Relaxed structures from a DFT study of Pt on Rh's site at the coherent twin boundary on (111) in Rh (Fm-3m)

They can include metastable forms and reference structures, such as a clean host or a free molecule. Learned potentials proposed many of the starting structures, and made any amorphous part.

A guest at one site (PtRh191), relaxed in r2SCAN:
192
Lattice="8.0634 -4.6554 0 0 9.3109 0 0 0 35.1183" pbc="T T T"
Rh 5.376 -3.104 2.189
Rh 1.344 -0.776 2.188
Rh 4.032 -0.776 2.188
Rh 6.72 -0.776 2.19
Rh -0.001 1.552 2.188
Rh 2.688 1.552 2.188
Rh 5.376 1.552 2.188
Rh 1.344 3.88 2.188
Rh 4.032 3.88 2.188
Rh 6.719 3.879 2.19
Rh 0 6.207 2.189
Rh 2.688 6.208 2.19
Rh 6.719 -3.879 4.385
Rh 2.688 -1.552 4.386
Rh 5.375 -1.552 4.385
Rh 1.343 0.775 4.382
Rh 4.032 0.775 4.382
Rh 6.72 0.776 4.385
Rh 0 3.104 4.386
Rh 2.688 3.105 4.382
Rh 5.376 3.104 4.386
Rh 1.343 5.431 4.385
Rh 4.032 5.431 4.385
Rh 0 7.759 4.385
Rh 6.717 -2.327 6.572
Rh 0 0 6.573
Rh 2.688 -0.011 6.557
Rh 5.376 0 6.573
Rh 8.062 0.002 6.572
Rh 1.334 2.333 6.557
Rh 4.041 2.333 6.557
Rh 6.722 2.328 6.572
Rh 2.688 4.656 6.573
Rh 5.377 4.657 6.572
Rh 1.343 6.981 6.572
Rh 4.032 6.981 6.572
Rh 5.376 -3.104 8.777
Rh 8.048 -3.104 8.777
Rh 4.04 -0.789 8.777
Rh 6.72 -0.776 8.777
Pt 2.688 1.552 8.777
Rh 5.391 1.551 8.777
Rh 1.337 3.893 8.777
Rh 4.039 3.893 8.777
Rh 6.72 3.88 8.777
Rh 0 6.207 8.777
Rh 2.688 6.207 8.777
Rh 1.336 8.522 8.777
Rh 6.717 -2.327 10.982
Rh 0 0 10.982
Rh 2.688 -0.011 10.997
Rh 5.376 0 10.982
Rh 8.062 0.002 10.982
Rh 1.334 2.333 10.997
Rh 4.041 2.333 10.997
Rh 6.722 2.328 10.982
Rh 2.688 4.656 10.982
Rh 5.377 4.657 10.982
Rh 1.343 6.981 10.982
Rh 4.032 6.981 10.982
Rh 6.719 -3.879 13.17
Rh 2.688 -1.552 13.169
Rh 5.375 -1.552 13.17
Rh 1.343 0.775 13.172
Rh 4.032 0.775 13.172
Rh 6.72 0.776 13.17
Rh 0 3.104 13.169
Rh 2.688 3.105 13.172
Rh 5.376 3.104 13.169
Rh 1.343 5.431 13.17
Rh 4.032 5.431 13.17
Rh 0 7.759 13.17
Rh 5.376 -3.104 15.366
Rh 1.344 -0.776 15.366
Rh 4.032 -0.776 15.366
Rh 6.72 -0.776 15.364
Rh -0.001 1.552 15.366
Rh 2.688 1.552 15.367
Rh 5.376 1.552 15.366
Rh 1.344 3.88 15.366
Rh 4.032 3.88 15.366
Rh 6.719 3.879 15.364
Rh 0 6.207 15.366
Rh 2.688 6.208 15.364
Rh 4.032 -2.328 17.56
Rh 6.719 -2.327 17.56
Rh 0.001 0 17.561
Rh 2.688 0 17.561
Rh 5.375 0 17.561
Rh 1.344 2.328 17.561
Rh 4.032 2.328 17.561
Rh 6.72 2.328 17.56
Rh 0 4.655 17.56
Rh 2.688 4.655 17.561
Rh 5.376 4.655 17.56
Rh 1.344 6.983 17.56
Rh 6.72 -3.879 19.755
Rh 2.688 -1.552 19.755
Rh 5.376 -1.552 19.755
Rh 1.344 0.776 19.756
Rh 4.032 0.776 19.756
Rh 6.72 0.776 19.755
Rh 0 3.104 19.755
Rh 2.688 3.104 19.756
Rh 5.376 3.104 19.755
Rh 1.344 5.431 19.755
Rh 4.032 5.431 19.755
Rh 0 7.759 19.755
Rh 5.376 -3.104 21.951
Rh 1.344 -0.776 21.951
Rh 4.032 -0.776 21.951
Rh 6.719 -0.776 21.951
Rh 0 1.552 21.951
Rh 2.688 1.552 21.95
Rh 5.376 1.552 21.951
Rh 1.344 3.88 21.951
Rh 4.032 3.88 21.951
Rh 6.72 3.88 21.951
Rh 0 6.207 21.951
Rh 2.688 6.207 21.951
Rh 4.032 -2.328 24.137
Rh 6.72 -2.328 24.137
Rh 0 0 24.137
Rh 2.688 0 24.137
Rh 5.376 0 24.137
Rh 1.344 2.328 24.137
Rh 4.032 2.328 24.137
Rh 6.72 2.328 24.137
Rh 0 4.655 24.137
Rh 2.688 4.655 24.137
Rh 5.376 4.655 24.137
Rh 1.344 6.983 24.137
Rh 6.72 -3.879 26.336
Rh 2.688 -1.552 26.336
Rh 5.375 -1.552 26.336
Rh 1.344 0.776 26.336
Rh 4.032 0.776 26.336
Rh 6.719 0.776 26.336
Rh 0 3.104 26.336
Rh 2.688 3.104 26.336
Rh 5.376 3.104 26.336
Rh 1.344 5.431 26.336
Rh 4.032 5.431 26.336
Rh 0 7.759 26.336
Rh 4.032 -2.328 28.536
Rh 6.72 -2.328 28.536
Rh 0 0 28.536
Rh 2.688 0 28.536
Rh 5.376 0 28.536
Rh 1.344 2.328 28.536
Rh 4.032 2.328 28.536
Rh 6.72 2.328 28.536
Rh 0 4.655 28.536
Rh 2.688 4.655 28.536
Rh 5.376 4.655 28.536
Rh 1.344 6.983 28.536
Rh 5.376 -3.104 30.722
Rh 1.344 -0.776 30.722
Rh 4.032 -0.776 30.722
Rh 6.719 -0.776 30.722
Rh 0 1.552 30.722
Rh 2.688 1.552 30.723
Rh 5.376 1.552 30.722
Rh 1.344 3.88 30.722
Rh 4.032 3.88 30.722
Rh 6.72 3.88 30.722
Rh 0 6.207 30.722
Rh 2.688 6.207 30.722
Rh 6.72 -3.879 32.918
Rh 2.688 -1.552 32.918
Rh 5.376 -1.552 32.918
Rh 1.344 0.776 32.917
Rh 4.032 0.776 32.917
Rh 6.72 0.776 32.918
Rh 0 3.104 32.918
Rh 2.688 3.104 32.917
Rh 5.376 3.104 32.918
Rh 1.344 5.431 32.918
Rh 4.032 5.431 32.918
Rh 0 7.759 32.918
Rh 4.032 -2.328 35.113
Rh 6.719 -2.327 35.113
Rh 0.001 0 35.112
Rh 2.688 0 35.112
Rh 5.375 0 35.112
Rh 1.344 2.328 35.112
Rh 4.032 2.328 35.112
Rh 6.72 2.328 35.113
Rh 0 4.655 35.113
Rh 2.688 4.655 35.112
Rh 5.376 4.655 35.113
Rh 1.344 6.983 35.113

A guest at one site (PtRh191), relaxed in r2SCAN:
192
Lattice="8.0634 -4.6554 0 0 9.3109 0 0 0 35.1183" pbc="T T T"
Rh 5.376 -3.104 2.191
Rh 1.345 -0.776 2.186
Rh 4.032 -0.776 2.189
Rh 6.719 -0.776 2.189
Rh 0 1.553 2.186
Rh 2.687 1.551 2.191
Rh 5.376 1.551 2.189
Rh 1.344 3.88 2.189
Rh 4.031 3.88 2.189
Rh 6.719 3.879 2.186
Rh 0 6.208 2.191
Rh 2.688 6.207 2.189
Rh 6.71 -3.874 4.372
Rh 2.688 -1.552 4.386
Rh 5.373 -1.55 4.386
Rh 1.353 0.781 4.372
Rh 4.034 0.777 4.386
Rh 6.72 0.773 4.386
Rh 0 3.103 4.386
Rh 2.69 3.105 4.386
Rh 5.376 3.104 4.386
Rh 1.344 5.429 4.386
Rh 4.029 5.433 4.386
Rh 0 7.748 4.372
Rh 4.032 -2.328 6.577
Rh 6.711 -2.313 6.577
Pt 0 0 6.573
Rh 2.705 0 6.577
Rh 5.376 0 6.576
Rh 1.353 2.343 6.577
Rh 4.032 2.328 6.577
Rh 6.711 2.313 6.577
Rh 0 4.655 6.577
Rh 2.688 4.655 6.576
Rh 5.358 4.655 6.577
Rh 1.353 6.968 6.577
Rh 5.375 -3.103 8.78
Rh 1.349 -0.779 8.794
Rh 4.033 -0.777 8.781
Rh 6.72 -0.774 8.781
Rh 0 1.558 8.794
Rh 2.688 1.552 8.78
Rh 5.374 1.551 8.781
Rh 1.344 3.881 8.781
Rh 4.03 3.879 8.781
Rh 6.714 3.876 8.794
Rh 0 6.207 8.78
Rh 2.689 6.206 8.781
Rh 4.032 -2.328 10.981
Rh 6.719 -2.327 10.982
Rh 0 0 10.984
Rh 2.689 0 10.982
Rh 5.376 0 10.981
Rh 1.344 2.329 10.982
Rh 4.031 2.327 10.981
Rh 6.719 2.327 10.982
Rh 0 4.656 10.981
Rh 2.688 4.655 10.981
Rh 5.375 4.655 10.982
Rh 1.345 6.982 10.982
Rh 6.719 -3.879 13.169
Rh 2.688 -1.552 13.169
Rh 5.376 -1.552 13.168
Rh 1.344 0.776 13.169
Rh 4.032 0.776 13.168
Rh 6.719 0.776 13.168
Rh 0 3.104 13.169
Rh 2.688 3.104 13.168
Rh 5.375 3.103 13.169
Rh 1.344 5.431 13.168
Rh 4.032 5.431 13.168
Rh 0 7.759 13.169
Rh 5.376 -3.104 15.364
Rh 1.344 -0.776 15.364
Rh 4.032 -0.776 15.365
Rh 6.72 -0.776 15.365
Rh 0 1.552 15.364
Rh 2.688 1.552 15.364
Rh 5.376 1.552 15.365
Rh 1.344 3.879 15.365
Rh 4.032 3.88 15.365
Rh 6.72 3.88 15.364
Rh 0 6.207 15.364
Rh 2.688 6.207 15.365
Rh 4.032 -2.328 17.559
Rh 6.72 -2.328 17.559
Rh 0 0 17.559
Rh 2.688 0 17.559
Rh 5.376 0 17.559
Rh 1.344 2.328 17.559
Rh 4.032 2.328 17.559
Rh 6.72 2.328 17.559
Rh 0 4.655 17.559
Rh 2.688 4.655 17.559
Rh 5.376 4.655 17.559
Rh 1.344 6.983 17.559
Rh 6.719 -3.879 19.754
Rh 2.688 -1.552 19.754
Rh 5.376 -1.552 19.754
Rh 1.344 0.776 19.754
Rh 4.032 0.776 19.754
Rh 6.72 0.776 19.754
Rh 0 3.103 19.754
Rh 2.688 3.104 19.754
Rh 5.376 3.104 19.754
Rh 1.344 5.431 19.754
Rh 4.032 5.431 19.754
Rh 0 7.759 19.754
Rh 5.376 -3.104 21.95
Rh 1.344 -0.776 21.95
Rh 4.032 -0.776 21.95
Rh 6.72 -0.776 21.95
Rh 0 1.552 21.95
Rh 2.688 1.552 21.95
Rh 5.376 1.552 21.95
Rh 1.344 3.88 21.95
Rh 4.032 3.88 21.95
Rh 6.719 3.879 21.95
Rh 0 6.207 21.95
Rh 2.688 6.207 21.95
Rh 4.032 -2.328 24.136
Rh 6.72 -2.328 24.136
Rh 0 0 24.136
Rh 2.688 0 24.136
Rh 5.376 0 24.136
Rh 1.344 2.328 24.136
Rh 4.032 2.328 24.136
Rh 6.72 2.328 24.136
Rh 0 4.655 24.136
Rh 2.688 4.655 24.136
Rh 5.376 4.655 24.136
Rh 1.344 6.983 24.136
Rh 6.719 -3.879 26.336
Rh 2.688 -1.552 26.336
Rh 5.376 -1.552 26.336
Rh 1.344 0.776 26.336
Rh 4.032 0.776 26.336
Rh 6.72 0.776 26.336
Rh 0 3.104 26.336
Rh 2.688 3.104 26.336
Rh 5.376 3.104 26.336
Rh 1.344 5.431 26.336
Rh 4.032 5.431 26.336
Rh 0 7.759 26.336
Rh 4.032 -2.328 28.535
Rh 6.719 -2.328 28.535
Rh 0 0 28.536
Rh 2.688 0 28.535
Rh 5.376 0 28.535
Rh 1.344 2.328 28.535
Rh 4.032 2.328 28.535
Rh 6.72 2.328 28.535
Rh 0 4.655 28.535
Rh 2.688 4.655 28.535
Rh 5.376 4.655 28.535
Rh 1.344 6.983 28.535
Rh 5.375 -3.104 30.722
Rh 1.344 -0.776 30.722
Rh 4.032 -0.776 30.722
Rh 6.719 -0.776 30.722
Rh 0 1.552 30.722
Rh 2.688 1.552 30.722
Rh 5.376 1.552 30.722
Rh 1.344 3.879 30.722
Rh 4.032 3.88 30.722
Rh 6.719 3.879 30.722
Rh 0 6.207 30.722
Rh 2.688 6.207 30.722
Rh 6.72 -3.88 32.918
Rh 2.687 -1.552 32.917
Rh 5.375 -1.552 32.918
Rh 1.344 0.776 32.918
Rh 4.032 0.776 32.918
Rh 6.72 0.776 32.918
Rh 0 3.103 32.917
Rh 2.688 3.104 32.918
Rh 5.376 3.104 32.917
Rh 1.344 5.431 32.918
Rh 4.032 5.431 32.918
Rh 0 7.759 32.918
Rh 4.032 -2.328 35.114
Rh 6.719 -2.327 35.112
Rh 0 0 35.111
Rh 2.688 0 35.112
Rh 5.376 0 35.112
Rh 1.344 2.328 35.112
Rh 4.031 2.327 35.114
Rh 6.719 2.327 35.112
Rh 0 4.656 35.114
Rh 2.688 4.655 35.112
Rh 5.375 4.655 35.112
Rh 1.344 6.983 35.112

A guest at one site (PtRh191), relaxed in r2SCAN:
192
Lattice="8.0634 -4.6554 0 0 9.3109 0 0 0 35.1183" pbc="T T T"
Rh 5.374 -3.103 2.19
Rh 8.055 -3.098 2.176
Rh 4.032 -0.776 2.19
Rh 6.718 -0.775 2.19
Rh 2.697 1.557 2.176
Rh 5.378 1.553 2.19
Rh 1.344 3.88 2.19
Rh 4.034 3.881 2.19
Rh 6.719 3.879 2.19
Rh 0 6.205 2.19
Rh 2.688 6.205 2.19
Rh 1.344 8.525 2.176
Rh 5.376 -1.552 4.39
Rh 8.055 -1.537 4.39
Pt 1.344 0.776 4.388
Rh 4.049 0.776 4.39
Rh 6.72 0.776 4.39
Rh 2.696 3.118 4.39
Rh 5.376 3.104 4.39
Rh 8.055 3.089 4.39
Rh 1.344 5.431 4.39
Rh 4.032 5.431 4.39
Rh 6.703 5.431 4.39
Rh 2.696 7.745 4.39
Rh 4.034 -2.329 6.581
Rh 6.719 -2.327 6.58
Rh 2.697 -0.005 6.594
Rh 5.378 -0.001 6.581
Rh 1.344 2.338 6.594
Rh 4.032 2.328 6.58
Rh 6.717 2.326 6.581
Rh 0 4.658 6.581
Rh 2.688 4.658 6.581
Rh 5.373 4.654 6.581
Rh 8.054 4.65 6.594
Rh 1.344 6.983 6.58
Rh 5.376 -3.104 8.781
Rh 8.063 -3.103 8.785
Rh 4.031 -0.775 8.779
Rh 6.72 -0.776 8.781
Rh 2.689 1.552 8.785
Rh 5.376 1.551 8.781
Rh 1.344 3.879 8.779
Rh 4.031 3.88 8.781
Rh 6.72 3.88 8.779
Rh 0 6.208 8.781
Rh 2.688 6.208 8.781
Rh 1.344 8.534 8.785
Rh 4.032 -2.328 10.98
Rh 6.719 -2.328 10.981
Rh 0 0 10.983
Rh 2.688 0 10.983
Rh 5.376 0 10.98
Rh 1.344 2.328 10.983
Rh 4.032 2.328 10.981
Rh 6.719 2.328 10.98
Rh 0 4.656 10.98
Rh 2.688 4.656 10.98
Rh 5.376 4.655 10.98
Rh 1.344 6.983 10.981
Rh 6.719 -3.88 13.168
Rh 2.688 -1.552 13.168
Rh 5.376 -1.552 13.167
Rh 1.344 0.776 13.169
Rh 4.032 0.776 13.168
Rh 6.72 0.776 13.168
Rh 0 3.104 13.168
Rh 2.688 3.104 13.168
Rh 5.375 3.104 13.167
Rh 1.344 5.431 13.167
Rh 4.032 5.431 13.168
Rh 0 7.759 13.168
Rh 5.376 -3.104 15.364
Rh 1.344 -0.776 15.364
Rh 4.032 -0.776 15.364
Rh 6.719 -0.776 15.364
Rh 0 1.552 15.364
Rh 2.688 1.552 15.364
Rh 5.376 1.552 15.364
Rh 1.344 3.879 15.364
Rh 4.032 3.88 15.364
Rh 6.72 3.88 15.364
Rh 0 6.207 15.364
Rh 2.688 6.207 15.364
Rh 4.032 -2.328 17.558
Rh 6.719 -2.328 17.558
Rh 0 0 17.558
Rh 2.688 0 17.558
Rh 5.376 0 17.558
Rh 1.344 2.328 17.558
Rh 4.032 2.328 17.558
Rh 6.72 2.328 17.558
Rh 0 4.655 17.558
Rh 2.688 4.655 17.558
Rh 5.376 4.655 17.558
Rh 1.344 6.983 17.558
Rh 6.72 -3.88 19.753
Rh 2.688 -1.552 19.753
Rh 5.376 -1.552 19.753
Rh 1.344 0.776 19.753
Rh 4.032 0.776 19.753
Rh 6.72 0.776 19.753
Rh 0 3.104 19.753
Rh 2.688 3.104 19.753
Rh 5.376 3.104 19.753
Rh 1.344 5.431 19.753
Rh 4.032 5.431 19.753
Rh 0 7.759 19.753
Rh 5.376 -3.104 21.949
Rh 1.344 -0.776 21.949
Rh 4.032 -0.776 21.949
Rh 6.72 -0.776 21.949
Rh 0 1.552 21.949
Rh 2.688 1.552 21.949
Rh 5.376 1.552 21.949
Rh 1.344 3.88 21.949
Rh 4.032 3.88 21.949
Rh 6.72 3.88 21.949
Rh 0 6.207 21.949
Rh 2.688 6.207 21.949
Rh 4.032 -2.328 24.136
Rh 6.72 -2.328 24.136
Rh 0 0 24.136
Rh 2.688 0 24.136
Rh 5.376 0 24.136
Rh 1.344 2.328 24.136
Rh 4.032 2.328 24.136
Rh 6.72 2.328 24.136
Rh 0 4.655 24.136
Rh 2.688 4.655 24.136
Rh 5.376 4.655 24.136
Rh 1.344 6.983 24.136
Rh 6.719 -3.88 26.335
Rh 2.688 -1.552 26.335
Rh 5.376 -1.552 26.335
Rh 1.344 0.776 26.336
Rh 4.032 0.776 26.335
Rh 6.72 0.776 26.335
Rh 0 3.104 26.335
Rh 2.688 3.104 26.335
Rh 5.376 3.104 26.335
Rh 1.344 5.431 26.335
Rh 4.032 5.431 26.335
Rh 0 7.759 26.335
Rh 4.032 -2.328 28.534
Rh 6.719 -2.328 28.534
Rh 0 0 28.534
Rh 2.688 0 28.534
Rh 5.376 0 28.534
Rh 1.344 2.328 28.534
Rh 4.032 2.328 28.534
Rh 6.72 2.328 28.534
Rh 0 4.655 28.534
Rh 2.688 4.655 28.534
Rh 5.376 4.656 28.534
Rh 1.344 6.983 28.534
Rh 5.376 -3.103 30.721
Rh 1.344 -0.776 30.721
Rh 4.031 -0.776 30.72
Rh 6.719 -0.776 30.721
Rh 0 1.552 30.721
Rh 2.688 1.552 30.721
Rh 5.376 1.552 30.721
Rh 1.344 3.879 30.72
Rh 4.032 3.88 30.721
Rh 6.72 3.88 30.72
Rh 0 6.207 30.721
Rh 2.688 6.207 30.721
Rh 6.719 -3.88 32.917
Rh 2.688 -1.552 32.917
Rh 5.376 -1.552 32.918
Rh 1.344 0.776 32.916
Rh 4.032 0.776 32.917
Rh 6.72 0.776 32.917
Rh 0 3.104 32.917
Rh 2.688 3.104 32.917
Rh 5.375 3.103 32.918
Rh 1.344 5.432 32.918
Rh 4.032 5.431 32.917
Rh 0 7.759 32.917
Rh 4.031 -2.328 35.112
Rh 6.72 -2.328 35.114
Rh 2.689 0 35.109
Rh 5.376 0 35.112
Rh 1.344 2.329 35.109
Rh 4.031 2.327 35.114
Rh 6.72 2.327 35.112
Rh -0.001 4.655 35.112
Rh 2.688 4.655 35.112
Rh 5.375 4.656 35.112
Rh 8.063 4.655 35.109
Rh 1.344 6.984 35.114

A guest at one site (PtRh191), relaxed in r2SCAN:
192
Lattice="8.0634 -4.6554 0 0 9.3109 0 0 0 35.1183" pbc="T T T"
Rh 5.376 -3.104 2.193
Rh 8.046 -3.104 2.193
Rh 4.04 -0.791 2.193
Rh 6.72 -0.776 2.193
Pt 2.688 1.552 2.193
Rh 5.393 1.552 2.193
Rh 1.335 3.894 2.193
Rh 4.04 3.894 2.193
Rh 6.719 3.879 2.193
Rh 0 6.207 2.193
Rh 2.688 6.207 2.193
Rh 1.335 8.52 2.193
Rh 2.688 -1.552 4.393
Rh 5.377 -1.553 4.393
Rh 1.335 0.771 4.407
Rh 4.041 0.771 4.407
Rh 6.721 0.775 4.393
Rh 0 3.104 4.393
Rh 2.688 3.114 4.407
Rh 5.376 3.104 4.393
Rh 8.062 3.102 4.393
Rh 1.344 5.433 4.393
Rh 4.032 5.433 4.393
Rh 6.718 5.43 4.393
Rh 4.032 -2.328 6.581
Rh 6.719 -2.328 6.581
Rh 0 0 6.58
Rh 2.688 -0.001 6.584
Rh 5.376 0 6.58
Rh 1.343 2.328 6.584
Rh 4.033 2.328 6.584
Rh 6.72 2.327 6.581
Rh 0 4.656 6.581
Rh 2.688 4.655 6.58
Rh 5.375 4.656 6.581
Rh 1.343 6.983 6.581
Rh 5.376 -3.104 8.782
Rh 1.343 -0.776 8.781
Rh 4.032 -0.776 8.781
Rh 6.72 -0.776 8.78
Rh 0 1.551 8.781
Rh 2.688 1.552 8.781
Rh 5.376 1.551 8.781
Rh 1.344 3.88 8.781
Rh 4.032 3.88 8.781
Rh 6.719 3.879 8.78
Rh 0 6.207 8.782
Rh 2.688 6.208 8.78
Rh 4.032 -2.328 10.981
Rh 6.719 -2.328 10.981
Rh 0 0 10.98
Rh 2.688 0 10.98
Rh 5.376 0 10.98
Rh 1.344 2.328 10.98
Rh 4.032 2.328 10.98
Rh 6.72 2.328 10.981
Rh 0 4.656 10.981
Rh 2.688 4.656 10.98
Rh 5.376 4.656 10.981
Rh 1.344 6.983 10.981
Rh 6.72 -3.879 13.167
Rh 2.688 -1.552 13.167
Rh 5.376 -1.552 13.167
Rh 1.344 0.776 13.167
Rh 4.032 0.776 13.167
Rh 6.72 0.776 13.167
Rh 0 3.104 13.167
Rh 2.688 3.104 13.167
Rh 5.376 3.104 13.167
Rh 1.344 5.431 13.167
Rh 4.032 5.431 13.167
Rh 0 7.759 13.167
Rh 5.376 -3.104 15.363
Rh 1.344 -0.776 15.363
Rh 4.032 -0.776 15.363
Rh 6.719 -0.776 15.363
Rh 0 1.552 15.363
Rh 2.688 1.552 15.363
Rh 5.376 1.552 15.363
Rh 1.344 3.879 15.363
Rh 4.032 3.879 15.363
Rh 6.72 3.88 15.363
Rh 0 6.207 15.363
Rh 2.688 6.207 15.363
Rh 4.032 -2.328 17.558
Rh 6.72 -2.328 17.558
Rh 0 0 17.558
Rh 2.688 0 17.558
Rh 5.376 0 17.558
Rh 1.344 2.328 17.558
Rh 4.032 2.328 17.558
Rh 6.72 2.328 17.558
Rh 0 4.655 17.558
Rh 2.688 4.655 17.558
Rh 5.376 4.655 17.558
Rh 1.344 6.983 17.558
Rh 6.72 -3.88 19.752
Rh 2.688 -1.552 19.752
Rh 5.376 -1.552 19.752
Rh 1.344 0.776 19.752
Rh 4.032 0.776 19.752
Rh 6.72 0.776 19.752
Rh 0 3.104 19.752
Rh 2.688 3.104 19.752
Rh 5.376 3.104 19.752
Rh 1.344 5.431 19.752
Rh 4.032 5.431 19.752
Rh 0 7.759 19.752
Rh 5.376 -3.104 21.948
Rh 1.344 -0.776 21.948
Rh 4.032 -0.776 21.948
Rh 6.72 -0.776 21.948
Rh 0 1.552 21.948
Rh 2.688 1.552 21.948
Rh 5.376 1.552 21.948
Rh 1.344 3.88 21.948
Rh 4.032 3.88 21.948
Rh 6.72 3.88 21.948
Rh 0 6.207 21.948
Rh 2.688 6.207 21.948
Rh 4.032 -2.328 24.135
Rh 6.72 -2.328 24.135
Rh 0 0 24.135
Rh 2.688 0 24.135
Rh 5.376 0 24.135
Rh 1.344 2.328 24.135
Rh 4.032 2.328 24.135
Rh 6.72 2.328 24.135
Rh 0 4.655 24.135
Rh 2.688 4.655 24.135
Rh 5.376 4.655 24.135
Rh 1.344 6.983 24.135
Rh 6.72 -3.879 26.334
Rh 2.688 -1.552 26.335
Rh 5.375 -1.552 26.334
Rh 1.344 0.776 26.334
Rh 4.032 0.776 26.334
Rh 6.72 0.776 26.334
Rh 0 3.104 26.335
Rh 2.688 3.104 26.334
Rh 5.376 3.104 26.335
Rh 1.344 5.431 26.334
Rh 4.032 5.431 26.334
Rh 0 7.759 26.334
Rh 4.032 -2.328 28.534
Rh 6.719 -2.327 28.534
Rh 0 0 28.533
Rh 2.688 0 28.533
Rh 5.375 0 28.533
Rh 1.344 2.328 28.533
Rh 4.032 2.328 28.533
Rh 6.72 2.328 28.534
Rh 0 4.655 28.534
Rh 2.688 4.655 28.533
Rh 5.376 4.655 28.534
Rh 1.344 6.983 28.534
Rh 5.376 -3.104 30.72
Rh 1.344 -0.776 30.72
Rh 4.032 -0.776 30.72
Rh 6.72 -0.776 30.722
Rh -0.001 1.552 30.72
Rh 2.688 1.552 30.72
Rh 5.376 1.552 30.72
Rh 1.344 3.88 30.72
Rh 4.032 3.88 30.72
Rh 6.719 3.879 30.722
Rh 0 6.207 30.72
Rh 2.688 6.207 30.722
Rh 6.719 -3.879 32.917
Rh 2.688 -1.551 32.918
Rh 5.375 -1.552 32.917
Rh 1.343 0.775 32.914
Rh 4.033 0.775 32.914
Rh 6.72 0.776 32.917
Rh 0 3.103 32.918
Rh 2.688 3.105 32.914
Rh 5.375 3.103 32.918
Rh 1.343 5.431 32.917
Rh 4.032 5.431 32.917
Rh 0 7.759 32.917
Rh 6.718 -2.327 35.112
Rh -0.001 0 35.113
Rh 2.688 -0.01 35.099
Rh 5.376 0 35.113
Rh 8.062 0.001 35.112
Rh 1.335 2.333 35.099
Rh 4.041 2.333 35.099
Rh 6.721 2.329 35.112
Rh 2.688 4.656 35.113
Rh 5.377 4.657 35.112
Rh 1.344 6.981 35.112
Rh 4.032 6.981 35.112
